Relaxed structures from a DFT study of CCHCHCCCH2CC adsorbed on Ir(211)

They can include metastable forms and reference structures, such as a clean host or a free molecule. Learned potentials proposed many of the starting structures, and made any amorphous part.

A slab (C8H4Ir72), relaxed in rev-vdW-DF2 with the first 36 atoms held:
84
Lattice="10.5678 0 0 -2.1136 10.3543 0 0 0 25" pbc="T T F"
Ir 9.511 0.863 6
Ir 7.397 2.589 6
Ir 5.284 4.314 6
Ir 3.17 6.04 6
Ir 1.057 7.766 6
Ir -1.057 9.492 6
Ir 3.523 0 6.788
Ir 1.409 1.726 6.788
Ir -0.705 3.451 6.788
Ir 7.75 5.177 6.788
Ir 5.636 6.903 6.788
Ir 3.523 8.629 6.788
Ir 5.988 0.863 7.575
Ir 3.875 2.589 7.575
Ir 1.761 4.314 7.575
Ir -0.352 6.04 7.575
Ir 8.102 7.766 7.575
Ir 5.988 9.492 7.575
Ir 0 0 8.363
Ir 8.454 1.726 8.363
Ir 6.341 3.451 8.363
Ir 4.227 5.177 8.363
Ir 2.114 6.903 8.363
Ir 0 8.629 8.363
Ir 2.466 0.863 9.151
Ir 0.352 2.589 9.151
Ir 8.806 4.314 9.151
Ir 6.693 6.04 9.151
Ir 4.579 7.766 9.151
Ir 2.466 9.492 9.151
Ir 7.045 0 9.938
Ir 4.932 1.726 9.938
Ir 2.818 3.451 9.938
Ir 0.705 5.177 9.938
Ir -1.409 6.903 9.938
Ir 7.045 8.629 9.938
Ir 9.506 0.846 10.698
Ir 7.376 2.573 10.697
Ir 5.263 4.297 10.716
Ir 3.163 6.03 10.703
Ir 1.048 7.742 10.714
Ir -1.061 9.46 10.683
Ir 1.397 1.706 11.477
Ir 9.85 3.422 11.482
Ir 7.724 5.151 11.47
Ir 5.618 6.887 11.469
Ir 3.509 8.612 11.465
Ir 1.399 10.334 11.462
Ir 5.991 9.494 12.249
Ir 5.982 0.877 12.274
Ir 3.879 2.592 12.274
Ir 1.771 4.335 12.255
Ir -0.334 6.043 12.265
Ir 8.104 7.783 12.263
Ir 8.417 1.749 13.124
Ir 6.337 3.445 13.11
Ir 4.232 5.187 13.117
Ir 2.125 6.907 13.139
Ir 0.003 8.633 13.131
Ir -2.06 10.328 13.121
Ir 2.509 0.82 13.787
Ir 8.784 4.359 13.803
Ir 6.689 6.031 13.787
Ir 4.576 7.749 13.789
Ir 2.436 9.465 13.772
Ir 0.308 2.568 13.938
Ir 0.64 5.104 14.501
Ir 9.101 6.855 14.506
C 9.702 1.038 14.597
Ir 2.749 3.381 14.557
Ir 7.041 8.6 14.572
Ir 4.872 10.313 14.565
Ir 4.949 1.728 14.722
C 9.005 0.125 15.467
C 4.007 3.07 15.936
C 7.037 0.778 16.353
C 5.997 1.641 16.512
C 8.439 0.538 16.841
C 4.505 3.322 17.223
H 8.933 1.428 17.269
C 5.591 2.525 17.542
H 6.379 10.064 17.564
H 4.068 4.073 17.884
H 6.099 2.558 18.511

A slab (C8H4Ir72), relaxed in rev-vdW-DF2 with the first 36 atoms held:
84
Lattice="10.5678 0 0 -2.1136 10.3543 0 0 0 25" pbc="T T F"
Ir 9.511 0.863 6
Ir 7.397 2.589 6
Ir 5.284 4.314 6
Ir 3.17 6.04 6
Ir 1.057 7.766 6
Ir -1.057 9.492 6
Ir 3.523 0 6.788
Ir 1.409 1.726 6.788
Ir -0.705 3.451 6.788
Ir 7.75 5.177 6.788
Ir 5.636 6.903 6.788
Ir 3.523 8.629 6.788
Ir 5.988 0.863 7.575
Ir 3.875 2.589 7.575
Ir 1.761 4.314 7.575
Ir -0.352 6.04 7.575
Ir 8.102 7.766 7.575
Ir 5.988 9.492 7.575
Ir 0 0 8.363
Ir 8.454 1.726 8.363
Ir 6.341 3.451 8.363
Ir 4.227 5.177 8.363
Ir 2.114 6.903 8.363
Ir 0 8.629 8.363
Ir 2.466 0.863 9.151
Ir 0.352 2.589 9.151
Ir 8.806 4.314 9.151
Ir 6.693 6.04 9.151
Ir 4.579 7.766 9.151
Ir 2.466 9.492 9.151
Ir 7.045 0 9.938
Ir 4.932 1.726 9.938
Ir 2.818 3.451 9.938
Ir 0.705 5.177 9.938
Ir -1.409 6.903 9.938
Ir 7.045 8.629 9.938
Ir 9.508 0.865 10.694
Ir 7.39 2.572 10.71
Ir 5.267 4.294 10.704
Ir 3.162 6.028 10.702
Ir 1.035 7.768 10.68
Ir -1.073 9.482 10.711
Ir 3.517 0 11.441
Ir 1.392 1.709 11.461
Ir 9.834 3.443 11.49
Ir 7.728 5.138 11.491
Ir 5.615 6.857 11.535
Ir 3.515 8.607 11.461
Ir 5.997 0.857 12.244
Ir 3.877 2.599 12.24
Ir 1.752 4.305 12.249
Ir 6.01 9.504 12.237
Ir -0.331 6.047 12.27
Ir 8.111 7.776 12.259
Ir 10.566 0.004 13.118
Ir 8.446 1.717 13.115
Ir 2.071 6.912 13.08
Ir 0.035 8.643 13.097
Ir 6.319 3.437 13.186
Ir 4.262 5.191 13.339
Ir 2.445 0.809 13.778
Ir 0.301 2.558 13.778
Ir 2.436 9.501 13.79
Ir 8.833 4.265 13.895
Ir 6.769 6.052 13.892
Ir 4.562 7.809 13.932
Ir 4.878 1.62 14.499
Ir -1.349 7.026 14.541
Ir 6.969 8.642 14.505
Ir 4.881 10.307 14.496
Ir 2.686 3.255 14.57
Ir 0.777 5.116 14.569
C 3.235 6.477 14.63
C 5.605 3.4 15.214
C 4.443 4.267 15.173
C 7.586 4.662 15.563
C 8.308 5.781 15.663
C 2.621 5.798 15.772
C 3.417 4.61 16.126
C 6.691 3.688 16.238
H 7.257 2.774 16.478
H 2.19 6.41 16.575
H 3.392 4.19 17.136
H 6.27 4.111 17.168

A slab (C8H4Ir72), relaxed in rev-vdW-DF2 with the first 36 atoms held:
84
Lattice="10.5678 0 0 -2.1136 10.3543 0 0 0 25" pbc="T T F"
Ir 9.511 0.863 6
Ir 7.397 2.589 6
Ir 5.284 4.314 6
Ir 3.17 6.04 6
Ir 1.057 7.766 6
Ir -1.057 9.492 6
Ir 3.523 0 6.788
Ir 1.409 1.726 6.788
Ir -0.705 3.451 6.788
Ir 7.75 5.177 6.788
Ir 5.636 6.903 6.788
Ir 3.523 8.629 6.788
Ir 5.988 0.863 7.575
Ir 3.875 2.589 7.575
Ir 1.761 4.314 7.575
Ir -0.352 6.04 7.575
Ir 8.102 7.766 7.575
Ir 5.988 9.492 7.575
Ir 0 0 8.363
Ir 8.454 1.726 8.363
Ir 6.341 3.451 8.363
Ir 4.227 5.177 8.363
Ir 2.114 6.903 8.363
Ir 0 8.629 8.363
Ir 2.466 0.863 9.151
Ir 0.352 2.589 9.151
Ir 8.806 4.314 9.151
Ir 6.693 6.04 9.151
Ir 4.579 7.766 9.151
Ir 2.466 9.492 9.151
Ir 7.045 0 9.938
Ir 4.932 1.726 9.938
Ir 2.818 3.451 9.938
Ir 0.705 5.177 9.938
Ir -1.409 6.903 9.938
Ir 7.045 8.629 9.938
Ir 9.508 0.842 10.698
Ir 7.379 2.578 10.69
Ir 5.261 4.307 10.705
Ir 3.164 6.028 10.704
Ir 1.049 7.742 10.717
Ir -1.066 9.456 10.685
Ir 1.393 1.701 11.477
Ir 9.855 3.418 11.482
Ir 7.724 5.16 11.463
Ir 5.602 6.869 11.485
Ir 3.513 8.608 11.462
Ir 1.392 10.331 11.463
Ir 3.877 2.592 12.238
Ir 5.981 0.872 12.257
Ir 1.77 4.325 12.256
Ir -0.336 6.045 12.258
Ir 8.102 7.785 12.268
Ir 5.981 9.488 12.261
Ir 8.412 1.734 13.104
Ir 6.375 3.451 13.05
Ir 2.146 6.888 13.143
Ir 0.013 8.632 13.126
Ir -2.068 10.324 13.121
Ir 4.287 5.148 13.346
Ir 2.51 0.832 13.796
Ir 8.803 4.362 13.8
Ir 6.735 6.064 13.806
Ir 4.568 7.763 13.804
Ir 2.43 9.458 13.769
Ir 0.281 2.549 13.95
Ir 2.706 3.367 14.516
Ir 0.637 5.097 14.499
Ir 9.125 6.871 14.509
C 9.68 1.029 14.594
Ir 4.943 1.805 14.589
Ir 7.035 8.627 14.594
Ir 4.833 10.334 14.581
C 4.604 3.892 15.022
C 8.962 0.16 15.489
C 6.123 2.046 16.241
C 5.275 4.279 16.242
C 7.019 1.013 16.273
H 5.188 5.303 16.614
C 8.387 0.689 16.823
C 6.032 3.32 16.879
H 8.944 1.556 17.223
H 6.234 10.251 17.586
H 6.585 3.541 17.797

A slab (C8H4Ir72), relaxed in rev-vdW-DF2 with the first 36 atoms held:
84
Lattice="10.5678 0 0 -2.1136 10.3543 0 0 0 25" pbc="T T F"
Ir 9.511 0.863 6
Ir 7.397 2.589 6
Ir 5.284 4.314 6
Ir 3.17 6.04 6
Ir 1.057 7.766 6
Ir -1.057 9.492 6
Ir 3.523 0 6.788
Ir 1.409 1.726 6.788
Ir -0.705 3.451 6.788
Ir 7.75 5.177 6.788
Ir 5.636 6.903 6.788
Ir 3.523 8.629 6.788
Ir 5.988 0.863 7.575
Ir 3.875 2.589 7.575
Ir 1.761 4.314 7.575
Ir -0.352 6.04 7.575
Ir 8.102 7.766 7.575
Ir 5.988 9.492 7.575
Ir 0 0 8.363
Ir 8.454 1.726 8.363
Ir 6.341 3.451 8.363
Ir 4.227 5.177 8.363
Ir 2.114 6.903 8.363
Ir 0 8.629 8.363
Ir 2.466 0.863 9.151
Ir 0.352 2.589 9.151
Ir 8.806 4.314 9.151
Ir 6.693 6.04 9.151
Ir 4.579 7.766 9.151
Ir 2.466 9.492 9.151
Ir 7.045 0 9.938
Ir 4.932 1.726 9.938
Ir 2.818 3.451 9.938
Ir 0.705 5.177 9.938
Ir -1.409 6.903 9.938
Ir 7.045 8.629 9.938
Ir 9.498 0.843 10.702
Ir 7.411 2.572 10.663
Ir 5.275 4.3 10.7
Ir 3.155 6.017 10.725
Ir 1.043 7.755 10.706
Ir -1.075 9.504 10.673
Ir 1.391 1.712 11.469
Ir 9.855 3.433 11.462
Ir 7.727 5.158 11.466
Ir 5.608 6.855 11.503
Ir 3.485 8.598 11.497
Ir 1.393 10.342 11.467
Ir 5.989 0.864 12.232
Ir 3.858 2.589 12.248
Ir -0.365 6.028 12.243
Ir 1.775 4.338 12.256
Ir 8.103 7.753 12.27
Ir 5.997 9.503 12.25
Ir 8.458 1.733 13.097
Ir 6.379 3.449 13.051
Ir -0.045 8.63 13.06
Ir -2.102 10.35 13.096
Ir 4.231 5.204 13.398
Ir 2.133 6.908 13.387
Ir 2.438 0.875 13.811
Ir 0.314 2.531 13.787
Ir 8.784 4.287 13.774
Ir 4.639 7.849 13.824
Ir 2.438 9.542 13.929
Ir 6.741 6.05 13.975
Ir 4.931 1.743 14.535
Ir 2.689 3.353 14.546
Ir 7.014 8.629 14.509
Ir 4.89 10.333 14.494
Ir 0.542 4.986 14.588
Ir -1.398 6.87 14.554
C 1.087 8.248 14.637
C 5.564 3.584 14.846
C 5.55 4.945 15.232
C 2.21 6.059 15.266
C 3.318 5.156 15.355
C 0.41 7.615 15.773
C 1.159 6.419 16.171
C 4.519 5.356 16.263
H -0.026 8.261 16.545
H 4.614 6.413 16.561
H 4.529 4.711 17.157
H 1.091 6.007 17.182

A slab (C8H4Ir72), relaxed in rev-vdW-DF2 with the first 36 atoms held:
84
Lattice="10.5678 0 0 -2.1136 10.3543 0 0 0 25" pbc="T T F"
Ir 9.511 0.863 6
Ir 7.397 2.589 6
Ir 5.284 4.314 6
Ir 3.17 6.04 6
Ir 1.057 7.766 6
Ir -1.057 9.492 6
Ir 3.523 0 6.788
Ir 1.409 1.726 6.788
Ir -0.705 3.451 6.788
Ir 7.75 5.177 6.788
Ir 5.636 6.903 6.788
Ir 3.523 8.629 6.788
Ir 5.988 0.863 7.575
Ir 3.875 2.589 7.575
Ir 1.761 4.314 7.575
Ir -0.352 6.04 7.575
Ir 8.102 7.766 7.575
Ir 5.988 9.492 7.575
Ir 0 0 8.363
Ir 8.454 1.726 8.363
Ir 6.341 3.451 8.363
Ir 4.227 5.177 8.363
Ir 2.114 6.903 8.363
Ir 0 8.629 8.363
Ir 2.466 0.863 9.151
Ir 0.352 2.589 9.151
Ir 8.806 4.314 9.151
Ir 6.693 6.04 9.151
Ir 4.579 7.766 9.151
Ir 2.466 9.492 9.151
Ir 7.045 0 9.938
Ir 4.932 1.726 9.938
Ir 2.818 3.451 9.938
Ir 0.705 5.177 9.938
Ir -1.409 6.903 9.938
Ir 7.045 8.629 9.938
Ir 9.496 0.837 10.713
Ir 7.38 2.575 10.722
Ir 5.264 4.308 10.699
Ir 3.139 6.034 10.681
Ir 1.036 7.755 10.711
Ir -1.065 9.483 10.704
Ir 1.394 1.698 11.469
Ir 9.844 3.423 11.47
Ir 7.72 5.16 11.482
Ir 5.615 6.882 11.487
Ir 3.51 8.617 11.461
Ir 1.395 10.332 11.468
Ir 3.885 2.561 12.243
Ir 1.761 4.316 12.245
Ir 6.014 0.86 12.267
Ir -0.35 6.065 12.259
Ir 8.113 7.766 12.254
Ir 5.995 9.494 12.276
Ir 10.562 0 13.116
Ir 8.454 1.724 13.099
Ir 4.2 5.249 13.104
Ir 2.114 6.932 13.142
Ir 0.002 8.643 13.132
Ir 6.355 3.447 13.175
Ir 2.435 0.861 13.798
Ir 0.348 2.581 13.787
Ir 8.87 4.31 13.794
Ir 4.536 7.795 13.788
Ir 2.446 9.482 13.783
Ir 6.71 5.995 13.942
Ir 2.802 3.433 14.525
Ir 0.678 5.122 14.496
Ir 9.135 6.84 14.505
Ir 4.901 1.648 14.566
Ir 6.998 8.534 14.569
C 4.658 4.173 14.722
Ir 4.925 10.332 14.721
C 5.992 4.418 15.125
C 6.151 2.162 16.04
C 6.32 9.534 16.008
C 6.497 3.619 16.31
C 6.84 1.057 16.45
H 7.584 3.726 16.456
H 5.995 3.971 17.233
C 6.386 10.004 17.329
C 7.623 0.695 17.57
H 7.102 9.614 18.055
H 7.543 1.213 18.529
